Relaxed structures: Cmcm Ta3N5(001) on R-3m RbLuO2(10-14)

4 cells of Ta3N5(001) on 3 of RbLuO2(10-14), with [100] along [20-2-1]; the film is strained by −1.4% and −2.9% in the plane and +1.8% along its normal. The learned potential PET-MAD placed the film on the substrate, for up to three pairs of terminations. DFT then relaxed up to 6 Å on each side of the interface, with the rest of the substrate held and the rest of the film rigid, and the same atoms of each slab alone.

The interface (24 Lu, 100 N, 48 O, 24 Rb and 60 Ta atoms), relaxed in r2SCAN+rVV10:
256
Lattice="0 7.5262 0 -10.0993 0 0 0 0 60.48" pbc="T T F"
Rb -8.411 4.44 7.589
Rb -5.045 4.44 7.589
Rb -1.678 4.44 7.589
O -6.734 6.816 7.921
O -3.368 6.816 7.921
O -0.002 6.816 7.921
Lu -8.418 0.636 8.213
Lu -5.051 0.636 8.213
Lu -1.685 0.636 8.213
O -6.732 2.181 8.311
O -3.366 2.181 8.311
O 0.001 2.181 8.311
O -8.416 0.789 10.339
O -5.05 0.789 10.339
O -1.683 0.789 10.339
Lu -6.734 2.297 10.533
Lu -3.367 2.297 10.533
Lu -0.001 2.297 10.533
Rb -10.097 5.937 10.523
Rb -6.731 5.937 10.523
Rb -3.365 5.937 10.523
O -8.416 3.724 10.813
O -5.049 3.724 10.813
O -1.683 3.724 10.813
O -6.733 2.307 12.811
O -3.366 2.307 12.811
O 0 2.307 12.811
Lu -8.416 3.76 13.07
Lu -5.05 3.76 13.07
Lu -1.683 3.76 13.07
Rb -8.416 7.523 13.07
Rb -5.05 7.523 13.07
Rb -1.683 7.523 13.07
O -6.733 5.214 13.328
O -3.366 5.214 13.328
O 0 5.214 13.328
O -8.416 3.813 15.308
O -5.05 3.813 15.308
O -1.683 3.813 15.308
Rb -6.733 1.503 15.566
Rb -3.366 1.503 15.566
Rb 0 1.503 15.566
Lu -6.733 5.266 15.566
Lu -3.366 5.266 15.566
Lu 0 5.266 15.566
O -8.416 6.719 15.824
O -5.05 6.719 15.824
O -1.683 6.719 15.824
O -6.733 5.318 17.804
O -3.366 5.318 17.804
O 0 5.318 17.804
Rb -8.416 3.009 18.063
Rb -5.05 3.009 18.063
Rb -1.683 3.009 18.063
Lu -8.416 6.772 18.063
Lu -5.05 6.772 18.063
Lu -1.683 6.772 18.063
O -6.733 0.699 18.321
O -3.366 0.699 18.321
O 0 0.699 18.321
O -8.416 6.824 20.301
O -5.05 6.824 20.301
O -1.683 6.824 20.301
Lu -6.733 0.751 20.559
Lu -3.366 0.751 20.559
Lu 0 0.751 20.559
Rb -6.733 4.515 20.559
Rb -3.366 4.515 20.559
Rb 0 4.515 20.559
O -8.416 2.205 20.817
O -5.05 2.205 20.817
O -1.683 2.205 20.817
O -6.721 0.796 22.785
O -3.34 0.836 22.778
O -0.034 0.807 22.767
Lu -5.023 2.24 23.011
Lu -1.685 2.25 23.001
Rb -5.043 6.054 22.961
Lu -8.438 2.184 23.08
O -6.789 3.661 23.273
O -3.272 3.704 23.314
Rb -8.44 6.08 23.289
Rb -1.64 6.096 23.282
O -0.064 3.637 23.632
O -8.425 2.164 25.22
O -4.961 2.348 25.176
Lu -6.607 3.586 25.393
O -5.189 5.156 25.378
Lu -3.496 3.955 25.528
Rb -3.624 0.14 25.612
Lu -9.97 3.448 25.839
Rb -6.681 7.441 25.828
O -1.858 2.38 25.893
O -1.849 5.535 25.976
O -8.238 4.625 26.402
Rb -9.748 0.087 26.601
N -3.072 4.033 27.817
Ta -2.118 2.281 27.947
Ta -2.109 5.818 27.937
N -2.406 0.304 28.058
N -5.193 0.474 28.14
N -0.305 2.614 28.184
Ta -7.489 4.44 28.254
N -7.672 2.24 28.389
N -5.662 4.248 28.365
N -0.369 5.66 28.471
N -7.666 6.426 28.457
Ta -6.867 0.591 29.051
Ta -3.918 0.362 29.542
Ta -4.212 4.13 29.638
N -3.268 2.297 29.749
N -3.323 5.938 29.735
Ta -9.269 2.396 29.795
Ta -9.297 6.155 29.941
N -8.51 4.263 29.964
N -8.792 0.519 30.158
N -5.827 0.478 30.895
N -0.64 2.332 31.216
N -5.64 4.171 31.207
N -0.667 6.135 31.269
N -3.198 0.406 31.633
N -3.064 4.172 31.687
Ta -2.475 2.306 31.822
N -8.102 2.366 31.753
N -8.104 6.091 31.761
Ta -7.565 0.473 31.923
Ta -7.468 4.212 31.866
Ta -2.504 6.052 31.857
Ta -4.808 0.435 33.081
Ta -9.858 2.316 33.081
Ta -4.808 4.198 33.081
Ta -9.858 6.079 33.081
N -9.246 0.435 33.246
N -4.197 2.317 33.246
N -9.246 4.198 33.246
N -4.197 6.08 33.246
N -6.636 0.456 33.71
N -1.586 2.337 33.71
N -6.636 4.219 33.71
N -1.586 6.1 33.71
Ta -8.139 0.428 35.082
N -3.813 0.437 35.083
N -8.863 2.318 35.083
Ta -3.09 2.309 35.082
Ta -8.139 4.191 35.082
N -3.813 4.2 35.083
N -8.863 6.081 35.083
Ta -3.09 6.073 35.082
N -6.636 0.463 36.455
N -1.586 2.344 36.455
N -6.636 4.226 36.455
N -1.586 6.107 36.455
N -9.244 0.437 36.918
N -4.194 2.318 36.918
N -9.244 4.2 36.918
N -4.194 6.081 36.918
Ta -4.808 0.438 37.081
Ta -9.858 2.32 37.081
Ta -4.808 4.201 37.081
Ta -9.858 6.083 37.081
Ta -7.509 0.435 38.317
Ta -2.46 2.317 38.317
Ta -7.509 4.199 38.317
Ta -2.46 6.08 38.317
N -3.071 0.44 38.478
N -8.121 2.322 38.478
N -3.071 4.203 38.478
N -8.121 6.085 38.478
N -5.682 0.423 38.941
N -0.632 2.305 38.941
N -5.682 4.186 38.941
N -0.632 6.068 38.941
N -8.505 0.444 40.315
Ta -4.179 0.454 40.313
Ta -9.229 2.335 40.313
N -3.456 2.325 40.315
N -8.505 4.207 40.315
Ta -4.179 4.217 40.313
Ta -9.229 6.098 40.313
N -3.456 6.088 40.315
N -5.683 0.415 41.685
N -0.634 2.297 41.685
N -5.683 4.178 41.685
N -0.634 6.06 41.685
N -3.069 0.441 42.15
N -8.119 2.323 42.15
N -3.069 4.204 42.15
N -8.119 6.086 42.15
Ta -7.509 0.439 42.31
Ta -2.459 2.32 42.31
Ta -7.509 4.202 42.31
Ta -2.459 6.083 42.31
Ta -4.808 0.435 43.543
Ta -9.858 2.316 43.543
Ta -4.808 4.198 43.543
Ta -9.858 6.079 43.543
N -9.246 0.435 43.709
N -4.197 2.317 43.709
N -9.246 4.198 43.709
N -4.197 6.08 43.709
N -6.636 0.456 44.172
N -1.586 2.337 44.172
N -6.636 4.219 44.172
N -1.586 6.1 44.172
Ta -8.139 0.428 45.544
N -3.813 0.437 45.545
N -8.863 2.318 45.545
Ta -3.09 2.309 45.544
Ta -8.139 4.191 45.544
N -3.813 4.2 45.545
N -8.863 6.081 45.545
Ta -3.09 6.073 45.544
N -6.636 0.463 46.917
N -1.586 2.344 46.917
N -6.636 4.226 46.917
N -1.586 6.107 46.917
N -9.244 0.437 47.38
N -4.194 2.318 47.38
N -9.244 4.2 47.38
N -4.194 6.081 47.38
Ta -4.808 0.438 47.543
Ta -9.858 2.32 47.543
Ta -4.808 4.201 47.543
Ta -9.858 6.083 47.543
Ta -7.528 0.438 48.756
Ta -2.478 2.32 48.756
Ta -7.528 4.201 48.756
Ta -2.478 6.083 48.756
N -3.088 0.44 48.969
N -8.138 2.322 48.969
N -3.088 4.203 48.969
N -8.138 6.085 48.969
N -5.698 0.438 49.378
N -0.648 2.319 49.378
N -5.698 4.201 49.378
N -0.648 6.082 49.378
N -8.593 0.439 50.817
N -3.543 2.32 50.817
N -8.593 4.202 50.817
N -3.543 6.084 50.817
Ta -4.342 0.437 50.904
Ta -9.392 2.318 50.904
Ta -4.342 4.2 50.904
Ta -9.392 6.081 50.904
N -5.839 0.432 52.056
N -0.789 2.313 52.056
N -5.839 4.195 52.056
N -0.789 6.076 52.056
Ta -7.607 0.435 52.525
Ta -2.558 2.317 52.525
Ta -7.607 4.198 52.525
Ta -2.558 6.08 52.525
N -3.139 0.438 52.845
N -8.189 2.32 52.845
N -3.139 4.202 52.845
N -8.189 6.083 52.845

The strained slab of Cmcm Ta3N5(001) alone (100 N and 60 Ta atoms), relaxed in r2SCAN+rVV10:
160
Lattice="0 7.5262 0 -10.0993 0 0 0 0 38.4" pbc="T T F"
N -8.158 2.337 6.65
N -3.108 0.455 6.65
N -3.109 4.218 6.652
N -8.159 6.1 6.652
Ta -7.628 0.456 6.974
Ta -2.579 2.337 6.974
Ta -7.628 4.218 6.974
Ta -2.579 6.1 6.974
N -5.833 0.456 7.417
N -0.783 2.337 7.416
N -5.834 4.218 7.418
N -0.784 6.1 7.418
Ta -4.396 0.455 8.623
Ta -9.446 2.336 8.623
Ta -4.396 4.218 8.622
Ta -9.445 6.099 8.622
N -8.615 0.456 8.67
N -3.565 2.337 8.67
N -8.616 4.218 8.67
N -3.566 6.1 8.669
N -5.711 0.45 10.143
N -0.662 2.331 10.143
N -5.711 4.213 10.143
N -0.661 6.095 10.143
N -3.089 0.456 10.538
N -8.139 2.338 10.539
N -3.089 4.219 10.538
N -8.138 6.101 10.538
Ta -7.549 0.457 10.766
Ta -2.5 2.339 10.766
Ta -7.549 4.221 10.766
Ta -2.499 6.102 10.766
Ta -4.822 0.452 11.971
Ta -9.872 2.334 11.971
Ta -4.822 4.215 11.971
Ta -9.872 6.097 11.971
N -9.261 0.453 12.136
N -4.211 2.334 12.136
N -9.261 4.216 12.136
N -4.211 6.097 12.136
N -6.65 0.473 12.599
N -1.601 2.354 12.599
N -6.65 4.236 12.599
N -1.601 6.118 12.599
Ta -8.154 0.445 13.971
N -3.828 0.454 13.972
N -8.877 2.336 13.972
Ta -3.104 2.327 13.971
Ta -8.154 4.208 13.971
N -3.828 4.217 13.972
N -8.877 6.099 13.972
Ta -3.104 6.09 13.971
N -6.65 0.48 15.345
N -1.601 2.361 15.345
N -6.65 4.243 15.345
N -1.601 6.125 15.345
N -9.258 0.454 15.807
N -4.209 2.336 15.807
N -9.258 4.217 15.807
N -4.209 6.099 15.807
Ta -4.822 0.456 15.97
Ta -9.872 2.337 15.97
Ta -4.822 4.218 15.97
Ta -9.872 6.1 15.97
Ta -7.524 0.453 17.206
Ta -2.474 2.334 17.206
Ta -7.524 4.216 17.206
Ta -2.474 6.097 17.206
N -3.085 0.458 17.368
N -8.135 2.339 17.368
N -3.085 4.221 17.368
N -8.135 6.102 17.368
N -5.696 0.441 17.831
N -0.647 2.322 17.831
N -5.696 4.204 17.831
N -0.647 6.085 17.831
N -8.52 0.461 19.204
Ta -4.193 0.471 19.203
N -3.47 2.343 19.204
Ta -9.243 2.352 19.203
N -8.52 4.224 19.204
Ta -4.193 4.234 19.203
Ta -9.243 6.115 19.203
N -3.47 6.106 19.204
N -5.698 0.432 20.575
N -0.648 2.314 20.575
N -5.698 4.196 20.575
N -0.648 6.077 20.575
N -3.083 0.458 21.04
N -8.133 2.34 21.04
N -3.083 4.221 21.04
N -8.133 6.103 21.04
Ta -7.524 0.456 21.2
Ta -2.474 2.338 21.2
Ta -7.524 4.219 21.2
Ta -2.474 6.101 21.2
Ta -4.822 0.452 22.433
Ta -9.872 2.334 22.433
Ta -4.822 4.215 22.433
Ta -9.872 6.097 22.433
N -9.261 0.453 22.598
N -4.211 2.334 22.598
N -9.261 4.216 22.598
N -4.211 6.097 22.598
N -6.65 0.473 23.061
N -1.601 2.354 23.061
N -6.65 4.236 23.061
N -1.601 6.118 23.061
Ta -8.154 0.445 24.433
N -3.828 0.454 24.435
N -8.877 2.336 24.435
Ta -3.104 2.327 24.433
Ta -8.154 4.208 24.433
N -3.828 4.217 24.435
N -8.877 6.099 24.435
Ta -3.104 6.09 24.433
N -6.65 0.48 25.807
N -1.601 2.361 25.807
N -6.65 4.243 25.807
N -1.601 6.125 25.807
N -9.258 0.454 26.27
N -4.209 2.336 26.27
N -9.258 4.217 26.27
N -4.209 6.099 26.27
Ta -4.822 0.456 26.433
Ta -9.872 2.337 26.433
Ta -4.822 4.218 26.433
Ta -9.872 6.1 26.433
Ta -7.543 0.455 27.645
Ta -2.493 2.337 27.645
Ta -7.543 4.218 27.645
Ta -2.493 6.1 27.645
N -3.103 0.458 27.858
N -8.152 2.339 27.858
N -3.103 4.221 27.858
N -8.152 6.102 27.858
N -5.712 0.455 28.268
N -0.663 2.336 28.268
N -5.712 4.218 28.268
N -0.663 6.099 28.268
N -8.607 0.456 29.707
N -3.558 2.338 29.707
N -8.607 4.219 29.707
N -3.558 6.101 29.707
Ta -4.357 0.454 29.793
Ta -9.406 2.336 29.793
Ta -4.356 4.217 29.793
Ta -9.406 6.099 29.793
N -5.853 0.449 30.946
N -0.803 2.33 30.946
N -5.853 4.212 30.946
N -0.803 6.094 30.946
Ta -7.622 0.452 31.414
Ta -2.572 2.334 31.414
Ta -7.622 4.215 31.414
Ta -2.572 6.097 31.414
N -3.154 0.456 31.734
N -8.203 2.337 31.734
N -3.154 4.219 31.734
N -8.203 6.1 31.734
